Relaxed point defects in Ba2SnTiO6 (Fm-3m)

Each is one defect in a periodic cell, named by the atoms that it adds and removes. Nearby atoms may have rearranged, and its site needn't be the most stable one. Unless it was free, the lattice is the bulk crystal's, which may come from another functional.

One Sn vacancy (Ba12O36Sn5Ti6, charge -4), loosely relaxed in r2SCAN:
59
Lattice="8.1237 4.0619 -4.0619 4.0619 -8.1237 -4.0619 -4.0619 -4.0619 -8.1237" pbc="T T T"
Ba 6.174 -6.182 -14.298
O 1.985 -8.106 -12.184
Sn 4.063 -8.132 -12.194
O 6.14 -8.125 -12.165
O 4.07 -6.097 -12.203
O 6.068 -4.096 -12.196
Ti 4.077 -4.049 -12.198
O 4.074 -2.252 -12.2
O 8.136 -6.118 -12.149
Ba 6.007 -1.935 -10.25
Ba 1.949 -10.243 -10.238
O -0.015 -8.087 -10.18
O 4.055 -8.142 -10.158
Ba 2.031 -6.095 -10.161
Ba 6.093 -6.097 -10.159
O 4.069 -4.092 -10.201
Ba 2.131 -1.934 -10.249
O 8.079 -4.053 -10.125
O 0.05 -4.047 -10.12
O 4.076 0.011 -9.935
O 2.055 -8.135 -8.163
O 4.052 -6.139 -8.157
Sn 0 -8.125 -8.124
Ti 4.046 -8.136 -8.109
O 0.046 -6.064 -8.116
O 8.078 -6.058 -8.11
O -1.79 -4.06 -8.127
Ti 0.009 -4.062 -8.125
O 2.044 -4.056 -8.128
Sn 4.062 -4.063 -8.125
O 6.08 -4.068 -8.12
Ti 8.116 -4.063 -8.123
O 9.915 -4.063 -8.12
O 0.047 -2.067 -8.139
O 8.078 -2.06 -8.133
O 4.072 -1.986 -8.091
Ti 4.077 0.011 -8.139
O 6.068 0.01 -8.085
O 4.047 -8.136 -6.313
O 0.045 -4.072 -6.123
O 8.074 -4.078 -6.129
Ba 2.029 -2.027 -6.089
Ba 6.095 -2.03 -6.087
O 4.07 0.017 -6.09
O 8.139 -0.038 -6.068
Ba 2.118 -6.192 -5.999
Ba 5.992 -6.192 -6
O 4.055 -4.031 -6.048
Ba 6.174 2.12 -6.011
Sn 0 -4.061 -4.062
Ti 4.047 -4.076 -4.05
O 2.056 -4.029 -4.053
O -0.012 -2.006 -4.099
O 1.984 0.001 -4.083
Sn 4.061 0.007 -4.054
O 6.139 -0.019 -4.065
O 4.049 -5.873 -4.049
O 4.054 -2.028 -4.046
Ba 1.949 -1.942 -1.949

One interstitial O atom (Ba12O37Sn6Ti6, charge -2), loosely relaxed in r2SCAN:
61
Lattice="8.1237 4.0619 -4.0619 4.0619 -8.1237 -4.0619 -4.0619 -4.0619 -8.1237" pbc="T T T"
Ba 6.102 -6.273 -14.145
O 2.072 -8.141 -12.214
Sn 4.063 -8.143 -12.21
O 6.122 -8.141 -12.206
O 8.137 -6.178 -12.193
O 4.084 -6.053 -12.183
Ti 4.072 -4.08 -12.247
O 6.038 -4.077 -12.185
O 4.06 -2.08 -12.177
Ba 2.045 -10.142 -10.21
O 0.25 -8.146 -10.187
Ba 2.014 -6.141 -10.222
Ba 6.108 -6.098 -10.185
O 4.068 -4.074 -10.185
O 8.139 -4.098 -10.169
Ba 2.055 -2.078 -10.169
Ba 6.118 -2.042 -10.164
O 4.094 -8.148 -10.111
O 0.001 -4.064 -10.132
O 4.083 -0.019 -10.121
Sn -0.001 -8.158 -8.192
Ti 4.085 -8.155 -8.17
O 4.061 -6.182 -8.174
O 8.131 -6.062 -8.16
O 6.191 -4.07 -8.218
Ti 8.131 -4.097 -8.158
O 10.116 -4.129 -8.157
O 0.04 -2.103 -8.162
O 8.187 -2.087 -8.157
O 4.09 -1.987 -8.161
O 2.122 -8.216 -8.139
O -0.003 -6.068 -8.138
Ti 0.035 -4.059 -8.08
O 1.982 -4.083 -8.149
Sn 4.075 -4.089 -8.134
O -2.019 -4.004 -8.147
Ti 4.194 -0.023 -8.144
O 6.076 -0.017 -8.145
O 4.07 -8.142 -6.155
Ba 2.042 -6.277 -6.228
O -0.165 -4.078 -6.215
O 8.141 -4.094 -6.198
Ba 2.07 -1.888 -6.213
O 4.103 -0.009 -6.151
Ba 6.077 -6.064 -6.069
O 4.329 -4.08 -6.138
Ba 6.102 -2.085 -6.083
Ba 6.121 1.989 -6.132
O 7.939 -0.014 -5.99
O 2.111 -4.091 -5.172
Sn 4.053 -8.123 -4.074
O 3.949 -6.052 -4.078
Sn 0.287 -4.083 -4.083
Ti 3.698 -4.081 -4.077
O 3.962 -2.108 -4.092
O 0.08 -2.023 -4.074
O 1.997 0.027 -4.089
Sn 4.061 -0.021 -4.065
O 6.113 -0.037 -4.012
O 2.088 -4.074 -2.982
Ba 2.047 -1.874 -1.942

One interstitial Ba atom (Ba13O36Sn6Ti6, charge +2), loosely relaxed in r2SCAN:
61
Lattice="8.1237 4.0619 -4.0619 4.0619 -8.1237 -4.0619 -4.0619 -4.0619 -8.1237" pbc="T T T"
Ba 6.149 -6.033 -14.491
O 6.12 -8.312 -12.352
O 8.323 -6.111 -12.378
O 3.906 -6.057 -12.343
O 6.057 -3.89 -12.342
Sn 4.023 -8.17 -12.172
Ti 3.972 -3.974 -12.249
Sn 4.066 -0.037 -12.151
O 1.978 -8.158 -12.145
O 3.993 -2.092 -12.136
Ba 6.13 -6.11 -11.438
Ba 2.041 -10.171 -10.15
O 0.035 -8.072 -10.21
Ba 6.123 -2.111 -10.153
O 4.181 -7.998 -10.068
Ba 2.116 -6.085 -10.116
O 4.17 -4.168 -10.143
O 8.015 -4.183 -10.095
Ba 2.029 -2.066 -10.109
O 4.105 -0.062 -10.096
O 0.039 -4.104 -10.032
Ba 6.065 -6.081 -8.788
Ti 4.173 -0.109 -8.187
Sn 0.06 -8.056 -8.148
O 2.096 -8.123 -8.105
O 0.074 -6.032 -8.059
O -1.992 -4.115 -8.089
Ti 0.027 -4.087 -8.08
O 1.968 -3.987 -8.066
O 10.106 -4.026 -8.113
O -0.05 -2.091 -8.074
O 8.166 -2.064 -8.112
O 4.069 -1.966 -8.078
O 6.051 -0.059 -8.089
Ti 3.966 -8.232 -7.996
Sn 3.997 -4.004 -8.032
Ti 8.2 -3.975 -8.004
O 3.875 -6.111 -7.856
O 8.295 -6.07 -7.902
O 6.116 -3.863 -7.901
O 4.003 -8.202 -6.084
Ba 2.019 -6.055 -6.051
O -0.017 -4.061 -6.101
O 8.139 -4.038 -6.126
Ba 2.012 -1.965 -6.052
Ba 6.079 -2.015 -6.051
O 3.952 0.115 -6.101
O 8.071 0.054 -6.051
Ba 5.985 2.03 -6.06
O 4.028 -4.011 -5.968
Ba 6.063 -6.129 -5.751
Sn -0.006 -4.041 -4.058
O -0.076 -1.984 -4.062
O 4.055 -6.076 -4.035
O 2.066 -4.017 -4.03
Ti 4.07 -3.984 -4.038
O 4.119 -2.074 -4.037
Sn 4.104 -0.047 -3.977
O 6.153 -0.004 -4.025
O 1.99 -0.18 -3.839
Ba 2.049 -2.028 -1.993

One interstitial Ba atom (Ba13O36Sn6Ti6, charge +1, atomic moments summing to 0.9 μB), loosely relaxed in r2SCAN:
61
Lattice="8.1237 4.0619 -4.0619 4.0619 -8.1237 -4.0619 -4.0619 -4.0619 -8.1237" pbc="T T T"
Ba 6.1 -6.081 -14.499
O 6.113 -8.291 -12.365
O 3.92 -6.062 -12.358
O 8.295 -6.126 -12.382
Ti 3.978 -3.975 -12.252
O 6.055 -3.906 -12.347
Sn 4.016 -8.173 -12.179
Sn 4.063 -0.035 -12.152
O 1.973 -8.155 -12.124
O 4.015 -2.096 -12.139
Ba 6.116 -6.116 -11.401
O 0.023 -8.074 -10.203
O 4.163 -4.169 -10.15
Ba 2.042 -10.165 -10.138
O 4.189 -7.989 -10.085
Ba 2.112 -6.09 -10.119
O 8.009 -4.188 -10.134
Ba 2.035 -2.061 -10.113
Ba 6.125 -2.102 -10.139
O 4.115 -0.066 -10.098
O 0.037 -4.112 -10.027
Ba 6.135 -6.025 -8.719
Sn 0.058 -8.063 -8.153
Ti 4.167 -0.097 -8.186
O 2.093 -8.131 -8.116
O 0.066 -6.032 -8.061
O -1.994 -4.11 -8.085
Ti 0.027 -4.091 -8.077
O 1.964 -3.995 -8.068
O 10.159 -4.034 -8.131
O -0.048 -2.096 -8.061
O 4.034 -1.956 -8.076
O 8.156 -2.01 -8.122
O 6.041 -0.044 -8.092
Ti 3.994 -8.198 -8.01
Sn 3.988 -3.999 -8.032
Ti 8.167 -4.011 -8.01
O 3.873 -6.107 -7.867
O 8.378 -6.134 -7.912
O 6.048 -3.787 -7.902
O 4.039 -8.185 -6.094
O -0.012 -4.053 -6.111
O 8.084 -4.094 -6.103
Ba 2.011 -1.963 -6.054
Ba 6.081 -2.008 -6.055
O 3.961 0.106 -6.111
Ba 6.002 2.044 -6.062
Ba 2.008 -6.077 -6.037
O 4.012 -4.018 -5.96
O 8.069 0.067 -6.049
Ba 6.063 -6.125 -5.721
Sn -0.007 -4.039 -4.06
O -0.067 -1.989 -4.073
O 4.064 -6.064 -4.022
O 2.073 -4.007 -4.022
Ti 4.052 -3.996 -4.03
O 4.126 -2.078 -4.033
Sn 4.114 -0.058 -3.98
O 6.165 -0.029 -4.021
O 2.009 -0.185 -3.857
Ba 2.047 -2.026 -1.996

One interstitial Ti atom (Ba12O36Sn6Ti7, charge +4), loosely relaxed in r2SCAN:
61
Lattice="8.1237 4.0619 -4.0619 4.0619 -8.1237 -4.0619 -4.0619 -4.0619 -8.1237" pbc="T T T"
Ba 6.108 -6.116 -14.184
O 4.077 -6.079 -12.254
O 6.173 -8.189 -12.178
Sn 4.089 -8.146 -12.174
O 8.174 -6.118 -12.187
Ti 4.09 -4.044 -12.203
O 6.053 -4.024 -12.229
O 1.978 -8.056 -12.059
O 4.048 -2.119 -12.145
Sn 4.038 -0.076 -12.133
Ba 6.083 -6.069 -10.534
O -0.006 -8.108 -10.162
Ba 2.083 -6.105 -10.152
O 4.133 -4.156 -10.17
O 4.012 -8.082 -10.081
O 8.125 -3.94 -10.115
Ba 2.018 -2.091 -10.117
Ba 6.071 -2.07 -10.144
O 4.046 -0.058 -10.084
Ba 1.994 -10.164 -10.037
O 8.09 -6.095 -8.551
Ti 3.991 -8.19 -8.162
O 0.011 -5.979 -8.212
O 1.987 -4.123 -8.165
O 4.158 -2.062 -8.153
Ti 4.113 -0.084 -8.163
O 6.095 -0.011 -8.173
Sn 0.005 -8.075 -8.112
O 2.12 -8.038 -8.089
Sn 4.086 -4.11 -8.099
O 10.09 -4.139 -8.126
Ti 8.234 -3.96 -8.15
O 8.111 -2.107 -8.074
Sn 8.132 0.002 -8.061
O 4.447 -6.199 -7.979
O 6.217 -4.429 -8.009
O -1.968 -4.091 -8.002
O 0.016 -2.115 -8.021
Ti -0.001 -4.075 -7.895
Ti 6.497 -6.405 -7.755
O 8.118 -4.22 -6.163
O 4.186 -0.142 -6.223
O 4.134 -8.137 -6.103
Ba 2.098 -6.101 -6.056
O 0.071 -4.127 -6.078
Ba 2.061 -2.059 -6.13
Ba 6.16 -2.128 -6.102
Ba 6.128 2.021 -6.144
O 4.037 -4.058 -6
O 8.109 0.019 -6.025
Ba 5.864 -5.961 -5.364
O 2.05 0.075 -4.414
Sn 4.237 -0.163 -4.237
O 0.048 -1.96 -4.072
O 2.057 -4.063 -4.006
O 4.02 -2.106 -3.954
O 6.188 -0.039 -3.992
O 3.94 -6.089 -3.891
Ti 3.954 -4.009 -3.928
O 3.59 0.557 -2.429
Ba 2.027 -1.964 -1.986

One interstitial Ti atom (Ba12O36Sn6Ti7, charge +3, atomic moments summing to 0.9 μB), loosely relaxed in r2SCAN:
61
Lattice="8.1237 4.0619 -4.0619 4.0619 -8.1237 -4.0619 -4.0619 -4.0619 -8.1237" pbc="T T T"
Ba 6.125 -6.089 -14.247
O 6.065 -4.018 -12.252
O 6.161 -8.174 -12.235
Sn 4.079 -8.141 -12.17
O 4.048 -6.06 -12.247
O 8.206 -6.133 -12.244
Ti 4.046 -4.027 -12.217
O 4.039 -2.105 -12.18
O 1.996 -8.105 -12.107
Sn 4.059 -0.06 -12.146
Ba 6.134 -6.093 -10.733
O 0.022 -8.106 -10.192
Ba 2.077 -6.104 -10.158
O 4.089 -4.093 -10.194
Ba 6.108 -2.072 -10.16
Ba 2.035 -10.194 -10.093
O 4.106 -8.106 -10.061
O 0.004 -4.065 -10.088
O 8.14 -4.078 -10.097
Ba 2.016 -2.056 -10.124
O 4.073 -0.052 -10.086
Ti 3.978 -8.246 -8.106
Sn 0.034 -8.102 -8.131
O 2.117 -8.103 -8.108
O 0.056 -6.054 -8.101
O 4.195 -6.122 -8.09
Ti 6.107 -6.108 -8.099
O 8.021 -6.096 -8.138
O 6.129 -4.195 -8.115
Ti 0.052 -4.134 -8.063
O 1.998 -4.092 -8.102
O 10.101 -4.118 -8.109
Sn 4.016 -4.009 -8.114
Ti 8.241 -3.976 -8.111
O 8.133 -2.111 -8.107
O 4.111 -1.994 -8.116
Ti 4.131 -0.063 -8.144
O 6.076 -0.022 -8.121
Sn 8.142 -0.017 -8.11
O -1.97 -4.142 -8.025
O 0.049 -2.098 -8.032
O 8.111 -4.117 -6.156
O 4.082 -8.138 -6.119
Ba 2.094 -6.089 -6.074
O 0.041 -4.104 -6.105
Ba 6.117 -2.073 -6.071
Ba 2.041 -2.026 -6.09
O 4.074 -0.019 -6.13
O 8.119 0.005 -6.053
Ba 6.065 1.989 -6.083
O 4.084 -4.082 -6.028
Ba 6.091 -6.129 -5.477
O 6.158 -0.007 -4.057
O 4.014 -6.09 -3.973
O 2.084 -4.074 -4.036
Ti 4.026 -4.031 -4.011
O 4.044 -2.102 -4.043
O 0.027 -1.986 -4.048
Sn 4.138 -0.082 -4.045
O 2.026 0.101 -4.046
Ba 2.049 -2.023 -1.993

One interstitial Sn atom (Ba12O36Sn7Ti6, charge +4), loosely relaxed in r2SCAN:
61
Lattice="8.1237 4.0619 -4.0619 4.0619 -8.1237 -4.0619 -4.0619 -4.0619 -8.1237" pbc="T T T"
Ba 6.119 -6.061 -14.27
O 6.136 -8.143 -12.259
O 8.177 -6.103 -12.261
O 4.041 -6.047 -12.274
O 6.052 -4.007 -12.275
Sn 4.061 -8.123 -12.186
Ti 4.028 -4.003 -12.238
O 4.024 -2.087 -12.197
Sn 4.048 -0.046 -12.161
O 1.987 -8.103 -12.112
Ba 6.106 -6.068 -10.831
O 0.009 -8.086 -10.21
Ba 2.068 -6.088 -10.175
O 4.086 -4.082 -10.204
Ba 6.089 -2.045 -10.18
Ba 2.005 -10.184 -10.099
O 4.11 -8.069 -10.059
O 8.108 -4.079 -10.102
O -0.024 -4.041 -10.105
Ba 1.994 -2.033 -10.133
O 4.054 -0.034 -10.1
Ti 4.114 -0.037 -8.165
Ti 3.919 -8.267 -8.117
Sn 0.012 -8.075 -8.148
O 2.09 -8.087 -8.117
O 4.136 -6.084 -8.106
Sn 6.094 -6.09 -8.122
O 8.052 -6.1 -8.142
O 0.038 -6.034 -8.111
Ti 0.034 -4.116 -8.07
O 1.963 -4.066 -8.117
O 6.097 -4.132 -8.146
O 10.096 -4.096 -8.13
Sn 3.965 -3.953 -8.13
Ti 8.266 -3.914 -8.132
O 8.122 -2.084 -8.124
O 4.083 -1.955 -8.123
O 6.054 -0.001 -8.127
O -1.991 -4.115 -8.033
O 0.021 -2.075 -8.035
O 8.075 -4.116 -6.189
O 4.078 -8.104 -6.144
Ba 2.083 -6.059 -6.088
O 0.021 -4.085 -6.117
O 4.086 -4.082 -6.052
Ba 6.102 -2.059 -6.085
Ba 2.023 -2.001 -6.1
O 4.038 0.022 -6.135
O 8.105 0.025 -6.068
Ba 6.043 1.997 -6.1
Ba 6.079 -6.118 -5.418
Sn 0.001 -4.06 -4.061
O 2.07 -4.058 -4.057
O 4.041 -2.104 -4.063
O 0.004 -1.974 -4.061
Sn 4.159 -0.106 -4.057
O 6.161 0.006 -4.069
O 4.009 -6.078 -3.985
Ti 4.009 -4.021 -4.02
O 2.027 0.075 -4.039
Ba 2.036 -2.013 -2.004

One interstitial Sn atom (Ba12O36Sn7Ti6, charge +2), loosely relaxed in r2SCAN:
61
Lattice="8.1237 4.0619 -4.0619 4.0619 -8.1237 -4.0619 -4.0619 -4.0619 -8.1237" pbc="T T T"
Ba 6.12 -6.108 -14.204
Sn 4.136 -8.08 -12.163
O 8.168 -6.142 -12.2
O 6.07 -4.09 -12.152
Sn 8.15 -4.093 -12.18
O 4.038 -2.123 -12.161
O 6.174 -8.1 -12.149
O 4.097 -6.019 -12.148
Ti 4.053 -4.081 -12.13
Sn 4.03 -0.042 -12.149
O 2.027 -7.973 -12.031
Ba 2.02 -10.179 -10.244
O -0.004 -8.158 -10.203
Ba 2.04 -6.093 -10.167
O 4.019 -4.07 -10.217
Ba 1.976 -2.015 -10.172
Ba 6.091 -2.029 -10.181
O 4.11 -8.116 -10.101
Ba 6.127 -6.076 -10.12
O 0.008 -4.27 -10.146
O 8.212 -4.087 -10.133
O 4.046 0.016 -10.121
O 6.151 -3.887 -8.319
Ti 3.981 -8.189 -8.242
O 2.106 -8.136 -8.159
O 1.976 -4.057 -8.176
O 10.128 -4.07 -8.183
Sn 4.042 -4.016 -8.191
Ti 8.228 -3.984 -8.245
O -0.035 -2.076 -8.188
O 8.193 -2.064 -8.216
O 4.029 -1.951 -8.178
Ti 4.061 0.002 -8.156
O 6.06 -0.018 -8.175
O 0.072 -6.083 -8.095
O 4.132 -6.146 -8.086
O 8.085 -6.033 -8.085
O -1.993 -4.282 -8.136
Ti 0.11 -4.133 -8.051
O 0.037 -4.064 -6.178
O 4.091 0.005 -6.155
O 4.067 -8.358 -6.13
Ba 2.147 -6.093 -6.108
Ba 6.132 -4.957 -6.121
O 3.915 -3.904 -6.094
O 8.316 -3.874 -6.145
Ba 2.049 -2.016 -6.12
Ba 6.118 -1.806 -6.123
O 8.128 -0.033 -6.078
Ba 6.114 1.995 -6.122
O 4.134 -6.059 -4.145
Sn -0.004 -4.072 -4.103
O 2.086 -4.091 -4.059
O 4.068 -2.107 -4.067
O -0.028 -2.013 -4.142
O 2.019 -0.217 -4.08
Sn 4.107 -0.006 -4.117
O 6.144 -0.01 -4.075
Ti 4.019 -4.005 -4.02
Ba 2.002 -2.404 -1.994
Sn 2.029 0.495 -2.047

One interstitial Sn atom (Ba12O36Sn7Ti6, charge +3, atomic moments summing to 0.9 μB), loosely relaxed in r2SCAN:
61
Lattice="8.1237 4.0619 -4.0619 4.0619 -8.1237 -4.0619 -4.0619 -4.0619 -8.1237" pbc="T T T"
Ba 6.097 -6.066 -14.231
O 4.066 -6.041 -12.253
Sn 4.077 -8.104 -12.183
O 6.138 -8.117 -12.24
O 8.164 -6.105 -12.236
Ti 4.033 -4.017 -12.223
O 6.051 -4.007 -12.241
O 4.006 -2.088 -12.23
O 1.988 -8.014 -12.062
Sn 4.021 -0.059 -12.149
Ba 6.113 -6.063 -10.637
O 4.033 -4.038 -10.252
O -0.016 -8.077 -10.201
Ba 2.054 -6.078 -10.185
Ba 1.973 -2.033 -10.152
Ba 6.087 -2.046 -10.177
O 4.07 -8.112 -10.087
O -0.055 -4.007 -10.122
O 8.164 -4.017 -10.132
O 4.036 -0.043 -10.096
Ba 2.003 -10.185 -10.034
O 4.118 -6.084 -8.265
O 8.082 -6.092 -8.311
O 6.102 -4.103 -8.301
Ti 3.955 -8.232 -8.168
Sn 3.994 -3.984 -8.163
Ti 8.243 -3.936 -8.176
O 6.06 -0.006 -8.151
Sn 0.006 -8.081 -8.144
O 2.099 -8.098 -8.129
O 0.058 -6.033 -8.141
Ti 0.061 -4.138 -8.059
O 1.978 -4.079 -8.132
O 10.083 -4.105 -8.13
O 8.135 -2.088 -8.116
O 4.065 -1.975 -8.139
Ti 4.091 -0.045 -8.147
O -1.993 -4.192 -7.98
O 0.1 -2.075 -7.991
Sn 6.112 -6.081 -7.818
O 4.119 -8.062 -6.152
O 8.036 -4.152 -6.197
O 4.081 -0.033 -6.183
Ba 2.111 -6.073 -6.098
O 0.044 -4.104 -6.115
O 4.117 -4.107 -6.061
Ba 6.107 -2.072 -6.098
Ba 2.029 -2.018 -6.117
O 8.117 0.016 -6.079
Ba 6.063 2 -6.112
Ba 6.068 -6.108 -5.143
O 2.029 0.05 -4.205
Sn 0.006 -4.067 -4.061
O 2.073 -4.035 -4.069
O 4.024 -2.091 -4.073
O 0.003 -1.969 -4.063
Sn 4.135 -0.076 -4.093
O 6.146 -0.018 -4.097
Ti 3.982 -3.992 -4.005
O 3.925 -6.081 -3.922
Ba 2.024 -1.988 -2.008

O in place of one Ba atom (Ba11O37Sn6Ti6, charge -2), loosely relaxed in r2SCAN:
60
Lattice="8.1237 4.0619 -4.0619 4.0619 -8.1237 -4.0619 -4.0619 -4.0619 -8.1237" pbc="T T T"
Ba 6.055 -6.059 -14.225
O 8.429 -7.084 -13.728
O 1.988 -8.099 -12.21
Sn 4.06 -8.148 -12.161
O 6.178 -8.099 -12.231
O 4.064 -6.046 -12.179
O 6.057 -4.056 -12.173
Ti 4.085 -4.044 -12.194
O 4.086 -2.07 -12.213
O 8.108 -6.047 -11.757
O 4.116 -0.297 -10.278
O -0.047 -8.114 -10.206
O 4.07 -4.036 -10.203
Ba 6.148 -2.029 -10.161
O 4.137 -8.072 -10.114
Ba 2.028 -6.108 -10.144
Ba 6.079 -6.073 -10.114
O 0.038 -4.05 -10.117
O 8.158 -3.95 -10.067
Ba 2.026 -2.05 -10.146
Ti 4.024 -8.166 -8.194
O -1.954 -4.089 -8.216
O 0.069 -2.082 -8.163
Sn 0.045 -8.146 -8.135
O 2.108 -8.064 -8.108
O 0.009 -6.063 -8.144
O 4.078 -6.115 -8.122
O 8.146 -6.032 -8.13
O 1.994 -4.067 -8.128
O 10.142 -4.055 -8.122
Ti -0.036 -4.013 -8.085
Sn 4.068 -4.044 -8.115
O 6.16 -4.043 -8.125
Ti 8.161 -4.032 -8.141
O 8.154 -2.061 -8.09
O 4.055 -1.98 -8.099
O 6.069 -0.1 -7.996
Ti 4.11 0.058 -8.046
O 4.073 -8.124 -6.188
O 0.028 -4.112 -6.157
Ba 2.049 -6.058 -6.118
Ba 6.105 -6.081 -6.097
O 8.134 -4.066 -6.123
Ba 2.032 -2.041 -6.084
Ba 6.103 -2.043 -6.075
O 4.056 -0.027 -6.104
Ba 6.125 2.044 -6.099
O 4.082 -4.043 -6.045
O 8.155 0.023 -6.04
Sn 4.112 -8.095 -4.179
O 4.018 -6.048 -4.155
Sn -0.023 -4.023 -4.091
O 2.064 -4.047 -4.08
O 2.001 0.013 -4.059
O 6.154 0.012 -4.07
Ti 4.124 -4.122 -4.014
O 4.081 -2.078 -4.048
O 0.041 -1.967 -4.041
Sn 4.068 -0.002 -4.049
Ba 2.073 -2.038 -2.057

O in place of one Ba atom (Ba11O37Sn6Ti6, charge -4), loosely relaxed in r2SCAN:
60
Lattice="8.1237 4.0619 -4.0619 4.0619 -8.1237 -4.0619 -4.0619 -4.0619 -8.1237" pbc="T T T"
Ba 5.993 -6.168 -14.149
O 1.917 -8.08 -12.233
O 5.882 -8.13 -12.185
O 3.953 -6.056 -12.189
O 6.021 -4.094 -12.16
O 4.036 -2.106 -12.17
Sn 3.914 -8.194 -12.118
O 8.056 -6.034 -12.119
Ti 4.018 -4.126 -12.148
O -0.11 -8.079 -10.187
Ba 6.143 -6.238 -10.197
O 4.072 -4.165 -10.21
O 4.002 -0.065 -10.221
O 1.961 -10.222 -10.055
Ba 1.98 -6.14 -10.116
O -0.014 -4.108 -10.076
O 8.093 -4.079 -10.084
Ba 6.039 -2.115 -10.106
O 4.039 -8.071 -10.043
Ba 2.083 -1.991 -10.018
Ti 5.064 0.994 -9.116
Ti 3.987 -8.224 -8.16
O -1.999 -4.179 -8.179
O -0.024 -2.145 -8.181
Sn 0.002 -8.097 -8.124
O 4.05 -6.174 -8.084
O -0.044 -6.079 -8.096
Sn 4.034 -4.162 -8.102
O 1.936 -4.14 -8.131
O 6.144 -4.147 -8.129
Ti 8.081 -4.104 -8.067
O 10.085 -4.09 -8.095
O 4.068 -2.198 -8.147
O 8.121 -2.093 -8.105
O 6.179 -0.059 -8.067
O 2.062 -8.066 -8.006
O 8.132 -6.042 -8.023
Ti -0.072 -4.029 -8.027
Ba 2.129 -1.934 -6.191
O 4.022 -8.151 -6.11
Ba 2.016 -6.12 -6.073
Ba 6.041 -6.137 -6.052
O 0.068 -4.156 -6.135
O 8.013 -4.063 -6.135
Ba 5.942 -1.975 -6.147
O 4.03 -4.115 -6.011
O 8.124 -0.025 -6.035
Ba 6.04 1.982 -6.006
O 4.068 0.019 -5.929
O 3.955 -6.065 -4.108
Sn 0.052 -4.046 -4.079
O 2.068 -4.077 -4.05
Ti 4.058 -4.141 -3.991
O 4.03 -2.118 -4.011
O 0.07 -1.99 -3.968
O 1.937 0.004 -3.988
Sn 4.035 -0.025 -3.966
O 6.143 0.002 -3.979
Ba 2.012 -2.052 -2.008
Sn 0 -0.006 -0.034

O in place of one Ba atom (Ba11O37Sn6Ti6, charge -1, atomic moments summing to 0.9 μB), loosely relaxed in r2SCAN:
60
Lattice="8.1237 4.0619 -4.0619 4.0619 -8.1237 -4.0619 -4.0619 -4.0619 -8.1237" pbc="T T T"
Ba 6.104 -6.052 -14.219
O 8.785 -7.167 -13.709
Sn 4.056 -8.155 -12.158
O 1.987 -8.098 -12.207
O 6.199 -8.121 -12.219
O 4.082 -6.044 -12.179
Ti 4.087 -4.046 -12.191
O 6.051 -4.029 -12.168
O 4.066 -2.036 -12.184
O 8.031 -6.075 -11.968
O 4.041 -0.105 -10.26
O -0.052 -8.105 -10.211
O 4.069 -4.021 -10.195
Ba 6.14 -2.022 -10.17
O 4.139 -8.076 -10.121
Ba 2.032 -6.105 -10.143
Ba 6.067 -6.066 -10.114
O 0.026 -4.045 -10.099
O 8.155 -4.019 -10.099
Ba 2.006 -2.062 -10.15
Ti 4.011 -8.177 -8.212
Sn 0.038 -8.11 -8.155
O -1.98 -4.086 -8.19
O 0.057 -2.08 -8.157
O 2.094 -8.085 -8.124
O 4.071 -6.12 -8.138
O 0.004 -6.049 -8.134
O 8.145 -6.038 -8.136
Sn 4.062 -4.06 -8.112
O 10.136 -4.05 -8.123
Ti -0.053 -3.998 -8.069
O 1.993 -4.043 -8.117
O 6.157 -4.039 -8.129
Ti 8.153 -4.042 -8.134
O 8.151 -2.075 -8.105
O 4.072 -1.96 -8.121
O 6.076 -0.12 -7.928
Ti 4.103 -0.039 -7.948
O 4.059 -8.118 -6.215
Ba 6.104 -6.077 -6.099
Ba 2.039 -6.049 -6.124
O 0.002 -4.109 -6.145
O 8.147 -4.062 -6.126
O 4.084 -4.04 -6.051
Ba 1.999 -2.069 -6.055
O 4.057 -0.013 -6.1
Ba 6.115 2.053 -6.121
Ba 6.122 -2.073 -6.044
O 8.164 0.015 -6.026
Sn 4.095 -8.083 -4.223
O 4.016 -6.043 -4.134
O 2.059 -4.059 -4.071
Sn -0.018 -4.032 -4.08
O 4.08 -2.071 -4.054
O 2.005 0.009 -4.072
O 6.151 0.014 -4.071
Ti 4.129 -4.114 -4.014
O 0.025 -1.975 -4.043
Sn 4.065 -0.004 -4.02
Ba 2.062 -2.033 -2.065

O in place of one Ti atom (Ba12O37Sn6Ti5, charge -2), loosely relaxed in r2SCAN:
60
Lattice="8.1237 4.0619 -4.0619 4.0619 -8.1237 -4.0619 -4.0619 -4.0619 -8.1237" pbc="T T T"
Ba 6.07 -6.075 -14.228
Sn 4.033 -8.153 -12.279
O 1.962 -8.149 -12.209
O 6.152 -8.148 -12.23
O 8.054 -6.16 -12.192
O 4.048 -6.063 -12.22
O 5.999 -4.067 -12.189
Sn 8.02 -4.074 -12.183
Ti 4.058 -4.033 -12.15
O 4.057 -2.107 -12.132
Sn 4.055 0.006 -12.136
O 4.135 -8.133 -10.278
Ba 1.958 -10.143 -10.244
O -0.058 -8.113 -10.193
O 4.048 -4.018 -10.23
Ba 6.101 -2.013 -10.154
O 0.088 -4.083 -10.072
O 8.053 -4.087 -10.095
Ba 2.026 -2.026 -10.145
O 4.068 0.003 -10.112
Ba 2.129 -6.196 -10.03
Ba 5.981 -6.202 -10.017
O 3.604 -9.004 -8.595
Ti 8.115 -4.105 -8.152
O -0.023 -2.088 -8.18
Sn 8.127 -0.098 -8.158
O 6.073 0.062 -8.167
O -0.021 -6.043 -8.085
O 8.191 -6.033 -8.132
O 4.047 -5.942 -8.124
O -1.954 -4.061 -8.072
Ti 0.028 -4.039 -8.132
O 1.965 -3.984 -8.091
Sn 4.055 -3.994 -8.108
O 6.156 -4.011 -8.108
O 10.074 -4.049 -8.068
O 8.138 -2.102 -8.142
O 4.083 -1.962 -8.135
Ti 4.048 0.049 -8.094
O 1.887 -8.122 -8.037
Ba 2.153 -6.176 -6.184
Ba 5.953 -6.236 -6.225
O 8.1 -4.067 -6.164
O 4.143 -0.001 -6.187
O 0.014 -3.995 -6.121
Ba 6.105 -2.035 -6.09
Ba 2.038 -1.946 -6.057
O 8.117 0.042 -6.101
Ba 6.143 2.125 -6.108
O 4.048 -8.156 -5.952
O 4.043 -3.985 -6.011
O 2.046 -3.987 -4.064
Ti 4.059 -4.025 -4.073
O 2.205 -0.028 -4.078
O 6.167 0 -4.081
O 4.02 -6.005 -4.025
O 4.162 -2.094 -4.036
O 0.142 -1.97 -3.962
Sn 4.147 -0.015 -4.05
Ba 2.026 -1.903 -2.05
